Relaxed structures: Fm-3m Au(100) on Ia-3 Ho2O3(110)

9 cells of Au(100) on 1 of Ho2O3(110), with [011] along [1-1-1]; the film is strained by +4.2% and −1.7% in the plane and −2.4% along its normal. The learned potential PET-MAD placed the film on the substrate, for up to three pairs of terminations. DFT then relaxed up to 6 Å on each side of the interface, with the rest of the substrate held and the rest of the film rigid, and the same atoms of each slab alone.

The interface (Au54Ho40O60), relaxed in r2SCAN+rVV10:
154
Lattice="9.0931 0 0 -3.031 8.573 0 0 0 43.2" pbc="T T F"
O 5.105 0.793 6.826
O 5.371 7.931 6.824
Ho 1.711 5.082 6.855
O 3.893 5.097 6.891
O -0.445 5.47 7.024
Ho 4.335 2.896 7.059
Ho -1.734 7.216 7.084
Ho 7.255 1.172 7.248
O 2.014 3.032 7.152
O 6.44 3.249 7.219
Ho 4.357 6.539 8.454
O -0.756 8.485 8.473
O 2.009 6.332 8.59
Ho -1.49 4.251 8.719
O -0.491 2.248 8.752
Ho 1.489 8.553 8.785
O 6.551 6.285 8.864
O 6.746 0.083 9.116
Ho 1.673 2.008 9.075
O 3.996 2.173 9.1
O 6.543 3.222 10.539
O 4.045 5.572 10.515
Ho -1.327 7.343 10.487
O -0.474 5.216 10.62
Ho 7.751 1.348 10.7
Ho 1.716 5.638 10.719
O 2.035 3.442 10.793
O 0.839 0.787 10.878
Ho 4.363 3.365 10.941
O 0.832 7.784 10.86
Ho 7.381 4.426 12.345
O 3.879 8.567 12.265
O -2.309 6.666 12.353
O 3.753 1.824 12.498
Ho 1.515 2.143 12.586
Ho 4.546 6.43 12.586
O -0.722 2.463 12.674
O 2.309 6.194 12.818
Ho 1.712 8.434 12.826
O 5.214 4.292 12.906
Ho 7.774 0.933 14.201
O 2.183 3.49 14.277
O -0.848 5.078 14.286
O 0.992 0.848 14.365
Ho 4.35 2.937 14.442
Ho -1.712 7.223 14.442
O 0.468 7.648 14.519
O 5.593 1.078 14.607
O 5.07 7.323 14.597
Ho 1.319 5.497 14.682
O 5.34 4.203 15.977
O 8.101 2.098 16.065
Ho 1.319 2.282 16.057
O 2.563 6.57 16.21
Ho 4.546 0 16.298
Ho -1.516 4.287 16.298
O 3.5 2.003 16.386
Ho 4.743 6.291 16.538
O -2.039 6.475 16.53
O 0.722 4.37 16.619
Ho 4.743 3.076 17.913
O 0.992 1.25 17.999
O 0.468 7.495 17.989
O 5.593 0.925 18.077
Ho 7.774 1.349 18.154
Ho 1.712 5.636 18.154
O 5.07 7.725 18.231
O 6.91 3.495 18.309
O 3.879 5.083 18.319
Ho -1.712 7.64 18.395
O 0.836 4.278 19.687
Ho 4.34 0.144 19.777
O 3.761 2.378 19.784
O 6.785 6.11 19.944
Ho 1.517 2.131 20.013
Ho 4.551 6.437 20.003
O 2.315 6.759 20.078
O 8.36 1.898 20.248
Ho -1.31 4.139 20.242
O -0.867 8.558 20.326
Ho 1.743 5.238 21.624
O 5.207 0.826 21.732
O 4.028 5.148 21.76
O 5.193 7.755 21.764
Ho 4.372 2.972 21.89
Ho -1.725 7.207 21.939
O 2.086 3.042 21.996
O 6.577 3.376 22.01
O -0.459 5.354 22.048
Ho 7.417 1.226 22.184
O 2.328 0.015 23.254
O 2.07 6.487 23.351
Ho 4.311 6.603 23.45
O -0.34 2.357 23.482
Ho -1.396 4.273 23.638
Ho 1.508 8.552 23.643
Ho 1.765 1.95 23.831
O 6.419 6.046 23.767
O 6.736 0.094 24.004
O 3.976 2.257 23.95
Au 3.655 3.025 26.114
Au 6.42 5.942 26.115
Au 6.616 0.187 26.199
Au 0.415 5.866 26.238
Au 0.462 0.235 26.298
Au 0.336 3.067 26.3
Au 6.534 3.054 26.27
Au 3.401 5.843 26.264
Au 3.339 0.101 26.397
Au 4.996 1.55 28.21
Au 1.966 4.409 28.204
Au 4.957 4.432 28.225
Au 1.966 7.304 28.233
Au 4.957 7.275 28.225
Au 1.944 1.638 28.265
Au 7.96 1.563 28.3
Au -1.159 4.474 28.266
Au -1.198 7.253 28.278
Au 0.431 5.859 30.237
Au 3.42 0.132 30.252
Au 6.46 0.129 30.284
Au 0.404 0.154 30.28
Au 0.388 3.019 30.26
Au 3.462 2.985 30.259
Au 6.447 2.998 30.28
Au 3.42 5.848 30.266
Au 6.424 5.857 30.29
Au 1.91 1.567 32.276
Au 4.941 1.567 32.276
Au 7.972 1.567 32.276
Au -1.121 4.425 32.276
Au 1.91 4.425 32.276
Au 4.941 4.425 32.276
Au -1.121 7.283 32.276
Au 1.91 7.283 32.276
Au 4.941 7.283 32.276
Au 0.39 0.133 34.3
Au 3.421 0.133 34.3
Au 6.452 0.133 34.3
Au 0.39 2.991 34.3
Au 3.421 2.991 34.3
Au 6.452 2.991 34.3
Au 0.39 5.849 34.3
Au 3.421 5.849 34.3
Au 6.452 5.849 34.3
Au 1.907 1.564 36.287
Au 4.938 1.564 36.287
Au 7.969 1.564 36.287
Au -1.124 4.422 36.287
Au 1.907 4.422 36.287
Au 4.938 4.422 36.287
Au -1.124 7.279 36.287
Au 1.907 7.279 36.287
Au 4.938 7.279 36.287

The strained slab of Fm-3m Au(100) alone (Au54), relaxed in r2SCAN+rVV10:
54
Lattice="9.0931 0 0 -3.031 8.573 0 0 0 23.04" pbc="T T F"
Au 0.401 0.134 6.544
Au 3.432 0.134 6.544
Au 6.463 0.134 6.544
Au 0.401 2.992 6.544
Au 3.432 2.992 6.544
Au 6.463 2.992 6.544
Au 0.401 5.85 6.544
Au 3.432 5.85 6.544
Au 6.463 5.85 6.544
Au 1.916 1.563 8.507
Au 4.947 1.563 8.507
Au 7.978 1.563 8.507
Au -1.115 4.421 8.507
Au 1.916 4.421 8.507
Au 4.947 4.421 8.507
Au -1.115 7.279 8.507
Au 1.916 7.279 8.507
Au 4.947 7.279 8.507
Au 0.399 0.135 10.52
Au 3.43 0.135 10.52
Au 6.461 0.135 10.52
Au 0.399 2.993 10.52
Au 3.43 2.993 10.52
Au 6.462 2.993 10.52
Au 0.399 5.851 10.52
Au 3.43 5.851 10.52
Au 6.462 5.851 10.52
Au 1.914 1.566 12.525
Au 4.945 1.566 12.525
Au 7.976 1.566 12.525
Au -1.117 4.423 12.525
Au 1.914 4.423 12.525
Au 4.945 4.423 12.525
Au -1.117 7.281 12.525
Au 1.914 7.281 12.525
Au 4.945 7.281 12.525
Au 0.394 0.132 14.549
Au 3.425 0.132 14.549
Au 6.456 0.132 14.549
Au 0.394 2.989 14.549
Au 3.425 2.989 14.549
Au 6.456 2.989 14.549
Au 0.394 5.847 14.549
Au 3.425 5.847 14.549
Au 6.456 5.847 14.549
Au 1.911 1.562 16.537
Au 4.942 1.562 16.537
Au 7.973 1.562 16.537
Au -1.12 4.42 16.537
Au 1.911 4.42 16.537
Au 4.942 4.42 16.537
Au -1.12 7.278 16.537
Au 1.911 7.278 16.537
Au 4.942 7.278 16.537

The interface (Au54Ho40O60), relaxed in r2SCAN+rVV10:
154
Lattice="9.0931 0 0 -3.031 8.573 0 0 0 43.2" pbc="T T F"
O 3.809 2.333 6.821
O 0.842 4.227 6.763
Ho 4.295 0.214 6.941
O 6.609 5.887 6.975
O 2.426 6.913 7.01
Ho 1.524 2.198 7.124
Ho 4.576 6.478 7.162
O -0.674 1.921 7.331
Ho -1.246 4.128 7.312
O 2.256 0.013 7.376
Ho 1.705 5.299 8.483
O 5.21 7.761 8.733
O 5.203 0.79 8.785
O 4.006 5.184 8.761
Ho -1.695 7.21 8.807
Ho 4.366 2.966 8.876
O 6.547 3.356 9.029
O -0.467 5.348 9.023
Ho 7.418 1.241 9.137
O 2.053 3.067 9.054
O -0.733 8.477 10.447
O 2.029 6.371 10.52
Ho 4.343 6.563 10.563
O -0.46 2.288 10.714
Ho -1.501 4.295 10.786
Ho 1.511 8.571 10.798
O 6.536 6.288 10.852
Ho 1.721 2.015 11.014
O 4.027 2.207 11.01
O 6.798 0.069 11.112
Ho -1.319 7.362 12.424
O 6.531 3.208 12.5
O 4.023 5.537 12.51
O -0.469 5.212 12.588
Ho 7.774 1.349 12.665
O 2.039 3.439 12.742
Ho 1.712 5.636 12.665
O 0.848 0.797 12.83
O 0.848 7.782 12.82
Ho 4.35 3.354 12.906
O 3.879 8.567 14.2
Ho 7.381 4.426 14.28
O -2.309 6.666 14.289
O 3.753 1.824 14.433
Ho 1.515 2.143 14.521
Ho 4.546 6.43 14.521
O -0.722 2.463 14.609
O 5.214 4.292 14.842
O 2.309 6.194 14.754
Ho 1.712 8.434 14.762
Ho 7.774 0.933 16.137
O 2.183 3.49 16.212
O -0.848 5.078 16.222
O 0.992 0.848 16.3
Ho 4.35 2.937 16.377
Ho -1.712 7.223 16.377
O 5.593 1.078 16.543
O 5.07 7.323 16.533
O 0.468 7.648 16.454
Ho 1.319 5.497 16.618
O 5.34 4.203 17.913
O 8.101 2.098 18.001
Ho 1.319 2.282 17.993
O 2.563 6.57 18.145
Ho 4.546 0 18.233
Ho -1.516 4.287 18.233
O 3.5 2.003 18.322
Ho 4.743 6.291 18.474
O -2.039 6.475 18.466
O 0.722 4.37 18.554
Ho 4.749 3.088 19.845
O 0.996 1.246 19.946
O 0.457 7.487 19.919
O 5.594 0.926 20.012
Ho 7.768 1.356 20.081
Ho 1.726 5.631 20.082
O 5.079 7.734 20.144
O 3.881 5.094 20.237
O 6.924 3.523 20.264
Ho -1.732 7.639 20.308
Ho 4.348 0.11 21.698
O 3.718 2.34 21.663
O 0.894 4.266 21.683
O 6.789 6.143 21.892
Ho 1.498 2.116 21.966
Ho 4.511 6.452 22.002
O 2.285 6.733 22.014
O 8.365 1.931 22.163
Ho -1.327 4.168 22.248
O -0.856 8.566 22.314
O 3.959 5.004 23.482
Ho 1.759 5.163 23.506
O 5.27 7.879 23.544
O 5.264 0.786 23.567
Ho 4.344 2.912 23.678
Ho -1.765 7.256 23.706
O 6.512 3.285 23.751
Ho 7.291 1.21 23.906
O -0.4 5.55 23.916
O 2.075 2.961 23.96
Au 2.448 2.799 26.182
Au -0.393 5.592 26.176
Au -0.456 8.507 26.249
Au 2.469 8.518 26.25
Au -0.452 2.716 26.318
Au 5.607 5.648 26.3
Au 2.661 5.72 26.348
Au 5.714 8.475 26.307
Au 5.736 2.818 26.373
Au 4.057 1.416 28.212
Au 7.141 1.326 28.298
Au 1.115 1.375 28.313
Au 1.078 4.245 28.26
Au 4.084 4.201 28.253
Au 7.218 4.256 28.292
Au -1.893 7.053 28.265
Au 1.047 7.084 28.266
Au 4.136 7.109 28.288
Au -0.427 2.795 30.304
Au 2.605 2.818 30.302
Au 5.646 2.806 30.279
Au 5.626 5.648 30.283
Au -0.407 5.66 30.318
Au 2.618 5.668 30.291
Au -0.408 8.522 30.296
Au 2.568 8.528 30.276
Au 5.659 8.503 30.297
Au 1.094 1.374 32.302
Au 4.125 1.374 32.302
Au 7.156 1.374 32.302
Au 1.094 4.232 32.302
Au 4.125 4.232 32.302
Au 7.156 4.232 32.302
Au -1.937 7.09 32.302
Au 1.094 7.09 32.302
Au 4.125 7.09 32.302
Au -0.426 2.798 34.326
Au 2.605 2.798 34.326
Au 5.636 2.798 34.326
Au -0.426 5.655 34.326
Au 2.605 5.655 34.326
Au 5.636 5.655 34.326
Au -0.426 8.513 34.326
Au 2.605 8.513 34.326
Au 5.636 8.513 34.326
Au 1.091 1.371 36.313
Au 4.122 1.371 36.313
Au 7.153 1.371 36.313
Au 1.091 4.229 36.313
Au 4.122 4.229 36.313
Au 7.153 4.229 36.313
Au -1.94 7.086 36.313
Au 1.091 7.086 36.313
Au 4.122 7.086 36.313
